Relaxed point defects in SbN9 (P-1)

Each is one defect in a periodic cell, named by the atoms that it adds and removes. Nearby atoms may have rearranged, and its site needn't be the most stable one. Unless it was free, the lattice is the bulk crystal's, which may come from another functional.

Sb in place of one N atom (N71Sb9, charge -2), loosely relaxed in r2SCAN+rVV10:
80
Lattice="4.5097 6.3147 -6.339 3.0279 -7.3066 -6.3977 -8.565 6.342 -6.2324" pbc="T T T"
N 0.789 3.119 -16.347
N -2.585 3.553 -15.962
N -0.372 6.918 -14.781
N 2.241 1.165 -14.661
N -0.756 5.884 -14.454
Sb -0.265 2.53 -13.792
N 1.742 1.565 -13.625
N -3.631 5.029 -13.537
N -2.986 4.193 -13.083
N -0.93 0.893 -12.626
N -2.293 3.304 -12.606
N 5.393 1.355 -12.442
N -0.455 8.254 -12.236
N 6.102 0.473 -11.981
N -0.113 0.338 -11.93
N 0.216 7.325 -11.816
N 0.994 3.1 -11.648
N -4.75 10.035 -11.61
N 6.765 -0.352 -11.535
Sb 2.947 2.122 -11.467
Sb -2.79 8.927 -11.466
N 0.895 6.479 -11.437
N -5.438 6.558 -11.385
N 0.627 -0.188 -11.222
Sb -3.241 1.983 -10.957
N -3.067 -1.061 -10.791
N 3.649 -0.952 -10.833
N 0.565 3.646 -10.642
N -2.329 5.862 -10.634
N -5.211 10.464 -10.563
N -0.104 -2.874 -10.477
N -3.395 -2.097 -10.417
N 3.218 -1.944 -10.413
N -2.835 4.897 -10.252
N 2.787 -2.988 -9.99
N -1.582 1.608 -10.003
N 3.434 3.736 -10.031
N -3.372 3.895 -9.837
N -6.596 4.069 -9.786
N 0.167 4.157 -9.698
N -0.538 -2.41 -9.521
N 5.384 1.202 -9.32
N -0.334 8.097 -9.249
N 2.108 1.673 -9.064
N -3.788 8.42 -9.041
N -4.505 1.699 -8.819
N -4.224 7.326 -8.709
N 2.086 0.53 -8.639
N 2.351 7.37 -8.606
N 4.092 -5.172 -8.526
N 4.91 1.653 -8.379
N -4.647 6.309 -8.39
Sb -0.997 1.107 -8.28
N 1.993 -0.529 -8.204
N 2.007 6.333 -8.227
N 3.675 -4.73 -7.472
Sb 1.907 -3.579 -7.479
N -2.256 -1.129 -7.541
Sb 2.566 3.249 -7.464
N -1.36 5.645 -7.519
N 4.423 2.116 -7.36
Sb -3.827 3.253 -7.353
N -1.564 -1.918 -7.045
N -2.124 2.214 -6.991
N -7.323 4.838 -7.044
N -0.621 4.899 -7.047
N -0.805 -2.73 -6.585
N -6.547 4.052 -6.533
N 0.125 4.075 -6.548
N 1.677 1.799 -6.157
N 2.434 0.983 -5.653
N 2.975 -2.982 -5.573
Sb -0.986 2.673 -5.196
N -2.713 3.966 -5.119
N 2.417 -2.615 -4.563
N -0.419 -0.46 -4.519
N -0.746 -1.489 -4.124
N 1.521 1.694 -3.086
N -1.829 2.152 -2.661
N 0.531 -0.764 -1.332

Sb in place of one N atom (N71Sb9, charge -4), loosely relaxed in r2SCAN+rVV10:
80
Lattice="4.5097 6.3147 -6.339 3.0279 -7.3066 -6.3977 -8.565 6.342 -6.2324" pbc="T T T"
N -2.544 3.482 -15.986
N 0.667 3.508 -15.888
N -0.404 6.947 -14.861
N 2.596 1.319 -14.495
N -0.757 5.911 -14.503
Sb -0.174 2.822 -13.928
N 1.699 1.875 -13.649
N -3.791 4.099 -13.446
N -2.985 3.382 -12.896
N 5.33 1.207 -12.579
N -1.173 1.335 -12.403
N -0.172 8.215 -12.299
N 6.037 0.338 -12.095
N -0.375 0.578 -11.899
N 0.688 7.473 -11.868
Sb 2.793 2.105 -11.768
N 6.68 -0.48 -11.61
N -5.604 3.003 -11.644
N 1.05 3.349 -11.622
Sb -1.992 5.825 -11.554
N -4.772 9.937 -11.641
N 0.42 -0.112 -11.416
N 1.492 6.765 -11.436
Sb -3.592 2.07 -11.275
N -0.013 -2.998 -10.655
N 3.498 -1.052 -10.748
N -6.068 3.57 -10.673
Sb -2.081 8.558 -10.745
N -3.101 -0.849 -10.633
N -5.229 10.379 -10.623
N 0.652 3.755 -10.547
N 3.18 -2.098 -10.392
N -3.49 -1.782 -10.062
N -2.973 4.941 -10.054
N 2.862 -3.211 -10.014
N 3.5 3.693 -10.012
N -3.367 3.771 -9.829
N -0.528 -2.575 -9.717
N -6.44 4.087 -9.716
N 0.208 4.185 -9.58
N 5.365 1.143 -9.45
N -1.221 1.458 -9.417
N -0.524 8.318 -9.298
N 1.972 1.657 -8.99
N -3.638 8.442 -8.965
N -4.566 1.724 -8.934
N 2.306 7.351 -8.724
N 1.568 0.59 -8.589
N 4.893 1.55 -8.483
N -4.104 7.406 -8.525
N -1.559 1.849 -8.384
N 1.943 6.327 -8.353
N 1.161 -0.429 -8.217
N -4.579 6.45 -8.099
N 4.065 -1.511 -7.755
Sb -4.064 3.461 -7.652
Sb 1.757 -3.743 -7.617
N 3.526 -4.95 -7.451
N -1.966 -1.018 -7.511
N 4.462 1.948 -7.42
Sb 2.766 3.217 -7.431
N -1.223 5.802 -7.436
N -1.998 2.295 -7.347
N -7.065 4.697 -7.168
N -1.303 -1.838 -7.05
N -0.559 4.981 -6.985
N -6.133 4.059 -6.762
N -0.604 -2.714 -6.575
N 0.165 4.107 -6.536
N 1.65 1.842 -6.098
N 2.299 0.904 -5.667
N -2.543 3.893 -5.283
N 2.91 0.025 -5.247
Sb -0.765 2.664 -5.231
N -0.222 -0.509 -4.394
N -0.619 -1.537 -4.034
N 1.625 1.597 -2.988
N -1.833 2.125 -2.783
N 1.055 1.979 -2.065
N 0.557 -1.063 -1.293

Sb in place of one N atom (N71Sb9, charge +3, atomic moments summing to 0.6 μB), loosely relaxed in r2SCAN+rVV10:
80
Lattice="4.5097 6.3147 -6.339 3.0279 -7.3066 -6.3977 -8.565 6.342 -6.2324" pbc="T T T"
N 0.871 4.276 -16.797
N 0.502 3.195 -16.355
N -2.795 3.579 -16.121
N -0.48 6.9 -14.805
N 2.019 1.109 -14.71
N -0.818 5.862 -14.459
Sb -0.436 2.753 -13.862
N -4.143 5.231 -13.763
N 1.468 1.52 -13.686
N -3.476 4.393 -13.357
N -2.755 3.489 -12.944
N 5.235 1.305 -12.47
N -1.292 1.361 -12.439
N -0.187 8.204 -12.311
N 5.956 0.42 -12.012
N -0.541 0.523 -11.953
Sb 2.736 1.923 -11.858
N 1.024 3.244 -11.785
N 6.618 -0.402 -11.571
N -4.863 9.825 -11.618
N 0.164 -0.245 -11.474
Sb -3.602 2.176 -11.46
N -5.571 3.237 -11.481
Sb -2.928 8.858 -11.275
N -5.226 6.466 -11.195
N -3.274 -1.017 -10.827
N 0.7 3.815 -10.748
N -2.214 5.811 -10.686
N -5.368 10.379 -10.64
N 3.585 -0.72 -10.527
N -5.891 3.702 -10.419
N -2.674 4.808 -10.362
N -0.903 -2.806 -10.187
N 3.127 -1.691 -10.12
N 3.643 3.766 -10.069
N -3.146 3.746 -9.988
N 0.375 4.364 -9.797
N 2.661 -2.725 -9.665
N -1.067 1.716 -9.366
N -6.149 4.143 -9.382
N 5.446 1.268 -9.343
N -0.5 8.029 -9.258
N 1.986 1.639 -9.116
N -3.886 8.477 -9.002
N -4.631 1.681 -8.883
N 1.518 0.57 -8.804
N -4.203 7.378 -8.562
N 1.029 -0.439 -8.498
N 2.277 6.453 -8.476
N 4.937 1.619 -8.381
N -1.576 1.93 -8.401
N 4.067 -5.125 -8.243
N -4.523 6.367 -8.129
N -2.258 -1.379 -7.906
Sb -4.479 3.354 -7.584
Sb 2.567 3.056 -7.457
Sb 1.679 -3.526 -7.357
N -1.594 -2.192 -7.435
N -7.863 5.555 -7.384
N 4.426 2 -7.331
N 3.553 -4.686 -7.227
N -0.481 5.995 -7.064
N -7.154 4.751 -6.991
N -0.847 -3.007 -6.908
N -0.044 5.009 -6.682
N -6.427 3.857 -6.543
N 0.439 3.951 -6.278
Sb -0.358 0.393 -6.234
N 1.703 1.368 -6.157
N -3.778 1.17 -5.672
N 2.551 0.708 -5.545
N -2.362 3.782 -5.419
N -2.92 0.47 -5.323
Sb -0.618 2.949 -4.632
N -3.152 4.148 -4.549
N 0.069 -0.468 -4.338
N -0.43 -1.522 -4.054
N 1.528 1.765 -2.799
N -1.823 2.424 -2.647
N -2.03 1.238 -2.373

Sb in place of one N atom (N71Sb9, charge +1, atomic moments summing to 0.6 μB), loosely relaxed in r2SCAN+rVV10:
80
Lattice="4.5097 6.3147 -6.339 3.0279 -7.3066 -6.3977 -8.565 6.342 -6.2324" pbc="T T T"
N 0.693 3.214 -16.308
N -2.639 3.632 -16.07
N -0.583 7.007 -14.885
N 1.999 1.054 -14.621
N -0.822 5.942 -14.531
Sb -0.336 2.656 -13.791
N -3.928 5.328 -13.804
N 1.437 1.387 -13.586
N 3.639 3.153 -13.257
N -3.346 4.465 -13.329
N -2.692 3.541 -12.856
N 5.384 1.294 -12.448
N -1.256 1.363 -12.312
N -0.383 8.249 -12.341
N 6.149 0.471 -11.961
N 0.372 7.39 -11.905
N -0.511 0.609 -11.702
N 1.067 3.169 -11.664
N -4.689 10.086 -11.656
Sb 2.869 1.966 -11.563
N -5.538 3.345 -11.634
N 6.853 -0.297 -11.483
N 1.069 6.59 -11.467
Sb -3.644 2.264 -11.427
Sb -2.778 9.001 -11.405
N -5.177 6.583 -11.273
N 0.185 -0.086 -11.109
N 3.64 -0.922 -10.795
N -3.121 -0.949 -10.676
N 0.61 3.619 -10.621
N -5.985 3.827 -10.607
N -2.191 5.844 -10.619
N -5.202 10.526 -10.634
N -3.469 -1.994 -10.354
N 3.196 -1.879 -10.333
N 3.613 3.679 -10.285
N -2.705 4.87 -10.291
N -0.661 -2.815 -10.042
N 2.748 -2.904 -9.851
N -3.237 3.832 -9.931
N 0.159 4.047 -9.659
N -6.391 4.282 -9.636
N 5.331 1.287 -9.417
N -0.479 8.038 -9.176
N 2.142 1.694 -9.077
N -4.868 1.82 -8.966
N -3.921 8.497 -8.929
N -1.651 1.757 -8.82
N 1.983 0.551 -8.688
N -4.207 7.388 -8.507
N 4.952 1.722 -8.429
N 2.101 6.361 -8.361
N 4.153 -5.111 -8.302
N 1.776 -0.509 -8.289
N -4.504 6.348 -8.119
N -2.326 1.912 -7.861
N -2.326 -1.505 -7.784
Sb -4.215 3.309 -7.551
Sb 1.724 -3.594 -7.486
N -1.646 -2.35 -7.373
N 4.537 2.176 -7.373
Sb 2.635 3.206 -7.44
N -1.1 5.622 -7.353
N -7.836 5.701 -7.437
N 3.645 -4.644 -7.296
Sb -0.738 0.581 -6.964
N -7.139 4.913 -6.986
N -0.421 4.81 -6.914
N 0.301 3.925 -6.464
N -6.396 4.051 -6.523
N 1.872 1.731 -6.09
N 2.674 0.969 -5.565
N -2.422 3.535 -5.409
N -0.03 -0.664 -4.917
Sb -0.519 2.697 -4.848
N -0.479 -1.636 -4.456
N -3.061 4.03 -4.484
N 1.602 1.751 -2.85
N -1.729 2.226 -2.664
N -2.071 1.1 -2.323

Sb in place of one N atom (N71Sb9, charge -1, atomic moments summing to 0.7 μB), loosely relaxed in r2SCAN+rVV10:
80
Lattice="4.5097 6.3147 -6.339 3.0279 -7.3066 -6.3977 -8.565 6.342 -6.2324" pbc="T T T"
N 0.741 3.158 -16.301
N -2.605 3.561 -15.978
N -0.375 6.89 -14.832
N 2.177 1.149 -14.644
N -0.771 5.871 -14.478
Sb -0.295 2.545 -13.789
N 1.674 1.548 -13.608
N -3.723 5.083 -13.602
N -3.118 4.219 -13.149
N -2.456 3.3 -12.682
N -1.027 0.962 -12.535
N 5.409 1.347 -12.452
N -0.404 8.235 -12.281
N 6.121 0.475 -11.977
N -0.214 0.378 -11.851
N 0.279 7.325 -11.836
N -5.485 3.237 -11.72
N 0.995 3.119 -11.609
N -4.738 10.032 -11.609
N 6.788 -0.338 -11.513
Sb -2.776 8.969 -11.458
Sb 2.936 2.142 -11.436
N 0.956 6.491 -11.428
N 0.527 -0.171 -11.16
Sb -3.438 1.996 -11.147
N 3.608 -0.974 -10.802
N -6.05 3.677 -10.737
N -3.013 -1.015 -10.625
N 0.595 3.682 -10.6
N -2.307 5.792 -10.639
N -5.213 10.467 -10.568
N -0.112 -2.943 -10.534
N 3.192 -1.973 -10.392
N -3.392 -2.057 -10.318
N -2.804 4.818 -10.279
N 2.772 -3.031 -9.982
N -1.673 1.841 -10.006
N 3.476 3.746 -10.041
N -3.338 3.805 -9.871
N -6.536 4.082 -9.773
N 0.217 4.202 -9.652
N -0.561 -2.506 -9.572
N 5.397 1.224 -9.314
N -0.382 8.078 -9.223
N 2.132 1.687 -9.068
N -3.802 8.422 -8.993
N -4.486 1.66 -8.888
N 2.085 0.539 -8.652
N -4.209 7.317 -8.659
N 2.359 7.391 -8.591
N 4.94 1.675 -8.366
N -4.607 6.285 -8.357
Sb -1.043 1.057 -8.32
N 1.964 -0.521 -8.23
N 2.019 6.351 -8.225
N -2.254 -1.103 -7.586
N 3.684 -4.765 -7.484
Sb 1.907 -3.615 -7.528
N -1.345 5.661 -7.488
Sb -3.808 3.203 -7.412
Sb 2.598 3.249 -7.445
N 4.464 2.14 -7.34
N -1.571 -1.904 -7.085
N -2.059 2.203 -7.057
N -7.273 4.878 -7.011
N -0.609 4.91 -7.02
N -0.838 -2.73 -6.623
N -6.494 4.101 -6.486
N 0.142 4.084 -6.528
N 1.674 1.795 -6.173
N 2.426 0.969 -5.671
N 3.115 0.198 -5.176
Sb -0.932 2.672 -5.21
N -2.696 3.922 -5.178
N -0.359 -0.464 -4.551
N -0.695 -1.486 -4.149
N 1.546 1.674 -3.097
N -1.821 2.176 -2.649
N 1.088 2.106 -2.138
N 0.581 -0.734 -1.31

Sb in place of one N atom (N71Sb9, charge -3, atomic moments summing to 0.6 μB), loosely relaxed in r2SCAN+rVV10:
80
Lattice="4.5097 6.3147 -6.339 3.0279 -7.3066 -6.3977 -8.565 6.342 -6.2324" pbc="T T T"
N -2.551 3.468 -15.987
N 0.64 3.485 -15.969
N -0.446 6.952 -14.84
N 2.565 1.306 -14.522
N -0.796 5.918 -14.472
Sb -0.165 2.819 -13.859
N 1.727 1.884 -13.65
N -3.79 4.128 -13.45
N -2.969 3.453 -12.857
N 5.313 1.223 -12.591
N -1.153 1.338 -12.436
N -0.151 8.211 -12.308
N 6.016 0.344 -12.118
N -0.362 0.57 -11.927
N 0.699 7.455 -11.87
Sb 2.827 2.123 -11.752
N 1.056 3.342 -11.651
N 6.656 -0.481 -11.641
N -5.622 3.049 -11.607
Sb -2.011 5.883 -11.612
N -4.693 9.876 -11.589
N 0.41 -0.133 -11.432
Sb -3.678 2.089 -11.354
N 1.469 6.723 -11.427
N 3.496 -1.064 -10.791
Sb -2.181 8.714 -10.751
N -3.121 -0.805 -10.586
N -6.065 3.579 -10.602
N 0.641 3.756 -10.583
N -5.191 10.345 -10.598
N 3.173 -2.106 -10.433
N -2.879 4.849 -10.175
N -3.507 -1.782 -10.1
N 2.847 -3.217 -10.048
N 3.496 3.691 -9.995
N -0.534 -2.577 -9.77
N -3.299 3.743 -9.847
N -6.446 4.068 -9.637
N 0.19 4.188 -9.622
N 5.345 1.132 -9.48
N -1.206 1.43 -9.424
N -0.585 8.364 -9.338
N 1.966 1.68 -8.956
N -3.622 8.467 -8.96
N -4.605 1.725 -8.915
N 2.298 7.352 -8.73
N 1.561 0.61 -8.561
N -4.065 7.402 -8.564
N 4.898 1.532 -8.499
N -1.587 1.826 -8.411
N 1.928 6.33 -8.362
N 1.153 -0.412 -8.202
N -4.521 6.426 -8.166
N 4.046 -1.538 -7.796
Sb 1.711 -3.726 -7.648
N -1.972 -1.035 -7.524
Sb -4.038 3.389 -7.533
N -1.243 5.77 -7.474
N 3.525 -4.892 -7.422
N 4.492 1.924 -7.421
N -2.031 2.258 -7.367
Sb 2.798 3.197 -7.433
N -7.922 5.316 -7.435
N -1.302 -1.843 -7.056
N -7.003 4.734 -7.025
N -0.575 4.951 -7.026
N -0.594 -2.709 -6.573
N -6.086 4.096 -6.575
N 0.156 4.079 -6.582
N 1.67 1.852 -6.056
N 2.31 0.908 -5.623
N -2.563 3.873 -5.338
N 2.915 0.025 -5.205
Sb -0.741 2.653 -5.24
N -0.216 -0.508 -4.358
N -3.059 4.303 -4.314
N -0.617 -1.537 -4.008
N 1.628 1.591 -2.932
N -1.831 2.124 -2.793
N 1.06 2 -2.022

Sb in place of one N atom (N71Sb9, charge -5, atomic moments summing to 0.6 μB), loosely relaxed in r2SCAN+rVV10:
80
Lattice="4.5097 6.3147 -6.339 3.0279 -7.3066 -6.3977 -8.565 6.342 -6.2324" pbc="T T T"
N -2.527 3.453 -15.926
N 0.687 3.46 -15.922
N -0.327 6.843 -14.897
N 2.617 1.31 -14.555
N -0.691 5.83 -14.481
Sb -0.161 2.753 -13.959
N 1.74 1.844 -13.681
N -3.779 4.148 -13.435
N -2.956 3.464 -12.87
N -1.074 1.234 -12.476
N 5.323 1.165 -12.536
N -0.306 8.223 -12.338
N 6.037 0.304 -12.05
N -0.258 0.542 -11.918
Sb 2.809 2.044 -11.772
N 6.694 -0.508 -11.574
N -5.636 2.946 -11.579
N 1.077 3.309 -11.637
N -4.81 9.935 -11.612
Sb -1.834 5.78 -11.548
N 0.548 -0.089 -11.373
Sb -3.634 2.085 -11.287
N 3.561 -1.021 -10.791
Sb -2.093 8.531 -10.819
N -0.034 -2.966 -10.634
N -3.135 -0.836 -10.588
N 0.689 3.739 -10.567
N -5.24 10.363 -10.58
N 3.221 -2.065 -10.437
N 2.884 -3.164 -10.057
N -3.496 -1.804 -10.06
N -2.979 4.947 -10.119
N 3.529 3.632 -10.003
N -3.385 3.772 -9.927
N -0.534 -2.548 -9.686
N 0.237 4.204 -9.619
N -6.175 3.906 -9.498
N 5.394 1.071 -9.373
N -1.221 1.525 -9.43
N -0.519 8.318 -9.36
N -4.48 1.593 -9.01
N 1.996 1.638 -8.993
N -3.655 8.392 -8.986
N 2.33 7.382 -8.708
N 1.578 0.585 -8.575
N -4.137 7.361 -8.566
N 4.915 1.528 -8.432
N -1.542 1.92 -8.383
N 1.926 6.352 -8.38
N 1.164 -0.423 -8.184
N -4.63 6.4 -8.166
Sb -4.421 3.566 -8.013
N 4.038 -1.508 -7.756
N 4.788 5.202 -7.633
N -1.935 -1.036 -7.467
N -1.267 5.821 -7.49
N 3.592 -4.928 -7.388
Sb 1.838 -3.693 -7.401
N 4.479 1.974 -7.391
N -1.984 2.365 -7.357
Sb 2.772 3.241 -7.45
N -7.286 4.795 -7.097
N -1.28 -1.868 -7.021
N -0.595 5.01 -7.029
N -0.589 -2.757 -6.559
N 0.131 4.15 -6.563
N -6.288 4.337 -6.634
N 1.667 1.837 -6.105
N 2.333 0.928 -5.65
N -3.885 1.265 -5.571
Sb -0.853 2.701 -5.275
N -2.594 3.937 -5.281
N 2.964 0.071 -5.207
N -2.995 0.654 -5.151
N 2.294 -2.78 -4.425
N -0.187 -0.576 -4.396
N -0.581 -1.602 -4.029
N 1.574 1.577 -2.97
N -1.77 2.155 -2.708
N 1.06 1.979 -2.026

N in place of one Sb atom (N73Sb7, charge -2), loosely relaxed in r2SCAN+rVV10:
80
Lattice="4.5097 6.3147 -6.339 3.0279 -7.3066 -6.3977 -8.565 6.342 -6.2324" pbc="T T T"
N 1.088 4.201 -16.616
N 0.76 3.079 -16.244
N -2.509 3.596 -15.87
N -0.316 6.822 -14.898
N 2.29 1.2 -14.731
N -0.494 5.745 -14.524
Sb -0.147 2.455 -13.812
N -4.067 5.269 -13.784
N 1.837 1.678 -13.701
N -3.115 5.131 -13.23
N -0.662 0.859 -12.492
N 5.327 1.377 -12.513
N -0.562 8.208 -12.355
N -2.763 2.427 -12.21
N 6.048 0.487 -12.072
N 0.184 7.354 -11.923
N 0.182 0.305 -11.833
N -3.554 1.858 -11.68
N 1.125 3.203 -11.704
N 6.688 -0.353 -11.633
N 0.943 6.575 -11.531
Sb -2.764 8.937 -11.464
N -4.739 10.054 -11.533
Sb 3.031 2.207 -11.404
N 0.958 -0.243 -11.176
N -5.405 6.679 -11.247
N 3.782 -1.169 -10.97
N 0.591 3.696 -10.719
N 3.288 -2.147 -10.615
N -3.101 -1.071 -10.629
N -2.355 5.981 -10.457
N -5.158 10.489 -10.476
N 2.785 -3.166 -10.183
N -2.729 4.967 -10.041
N 3.496 3.767 -9.945
N 0.083 4.166 -9.808
N -0.623 -2.614 -9.739
N -6.273 3.917 -9.711
N -3.054 3.864 -9.684
N 5.245 1.239 -9.349
N -1.135 1.301 -9.286
N -0.31 8.062 -9.295
N -4.664 1.606 -9.043
N 1.95 1.782 -8.949
N 2.351 7.331 -8.859
N -3.723 8.323 -8.941
N -4.215 7.271 -8.572
N 3.977 -5.104 -8.452
N 1.652 0.674 -8.535
N -1.708 1.719 -8.384
N 4.821 1.692 -8.381
N 2.037 6.308 -8.424
N 1.356 -0.368 -8.151
N -4.699 6.284 -8.246
Sb -4.135 3.272 -7.871
N 3.359 -4.766 -7.473
Sb 1.665 -3.525 -7.541
N -1.951 -1.027 -7.472
N -1.245 5.742 -7.477
N -2.301 2.155 -7.407
Sb 2.468 3.275 -7.391
N 4.382 2.148 -7.341
N -0.618 4.85 -7.113
N -1.324 -1.854 -6.986
N -7.342 4.882 -7.002
N 0.032 3.891 -6.729
N -0.623 -2.735 -6.508
N -6.564 4.11 -6.473
N 1.651 1.858 -6.022
N 2.587 -2.499 -5.819
N 2.438 1.072 -5.518
N -2.716 3.841 -5.342
Sb -0.962 2.624 -5.167
N 2.41 -2.504 -4.632
N -0.167 -0.483 -4.397
N -3.185 4.272 -4.304
N -0.585 -1.486 -4.025
N 1.585 1.84 -2.946
N -1.867 2.119 -2.93
N 0.536 -0.72 -1.319

N in place of one Sb atom (N73Sb7, charge -1, atomic moments summing to 0.7 μB), loosely relaxed in r2SCAN+rVV10:
80
Lattice="4.5097 6.3147 -6.339 3.0279 -7.3066 -6.3977 -8.565 6.342 -6.2324" pbc="T T T"
N 1.092 4.199 -16.647
N 0.773 3.076 -16.267
N -2.522 3.591 -15.87
N -0.4 6.79 -14.897
N 2.329 1.166 -14.763
N -0.595 5.707 -14.56
Sb -0.101 2.423 -13.817
N 1.883 1.641 -13.728
N -3.39 5.203 -13.404
N -0.668 0.823 -12.541
N 5.376 1.393 -12.495
N -0.437 8.112 -12.36
N -2.566 2.684 -12.08
N 6.109 0.517 -12.044
N 0.169 0.285 -11.856
N 0.335 7.275 -11.929
N 1.118 3.146 -11.732
N 6.762 -0.31 -11.599
N -3.396 2.118 -11.607
N 1.065 6.498 -11.493
N -4.677 10.089 -11.52
Sb 3.068 2.187 -11.42
Sb -2.839 8.94 -11.41
N -5.462 6.696 -11.277
N 0.938 -0.246 -11.18
N 3.814 -1.129 -11.031
N 0.557 3.649 -10.768
N 3.304 -2.094 -10.669
N -3.103 -1.068 -10.648
N -2.458 5.879 -10.507
N -5.122 10.503 -10.46
N 2.78 -3.099 -10.221
N -2.831 4.926 -9.959
N 3.449 3.756 -9.936
N 0.026 4.133 -9.877
N -0.604 -2.606 -9.787
N -6.352 3.918 -9.64
N -3.138 3.868 -9.487
N 5.229 1.237 -9.328
N -1.202 1.269 -9.335
N -0.279 8.028 -9.331
N -4.729 1.593 -9.002
N -3.684 8.305 -8.998
N 1.913 1.782 -8.94
N -4.2 7.26 -8.627
N 1.539 0.706 -8.494
N 4.028 -5.055 -8.434
N -1.751 1.672 -8.414
N 4.806 1.699 -8.364
N 2.101 6.352 -8.403
N -4.696 6.289 -8.278
N 1.171 -0.303 -8.091
N 4.221 -1.159 -7.738
Sb -4.177 3.125 -7.671
Sb 1.734 -3.496 -7.498
N -2.004 -1.091 -7.492
Sb 2.447 3.293 -7.454
N -7.833 5.654 -7.495
N -1.295 5.737 -7.531
N 3.495 -4.649 -7.428
N -2.301 2.083 -7.399
N 4.359 2.171 -7.333
N -0.665 4.853 -7.154
N -1.344 -1.886 -6.995
N -7.167 4.859 -7.007
N -0.003 3.905 -6.762
N -0.612 -2.733 -6.503
N -6.441 4.007 -6.509
N 1.63 1.944 -6
N 2.653 -2.55 -5.722
N 2.395 1.12 -5.522
N -2.744 3.812 -5.4
Sb -0.905 2.645 -5.152
N 2.395 -2.521 -4.551
N -0.188 -0.493 -4.362
N -3.201 4.269 -4.362
N -0.617 -1.494 -4
N 1.562 1.834 -2.951
N -1.788 2.168 -2.888
N -2.09 1.066 -2.485
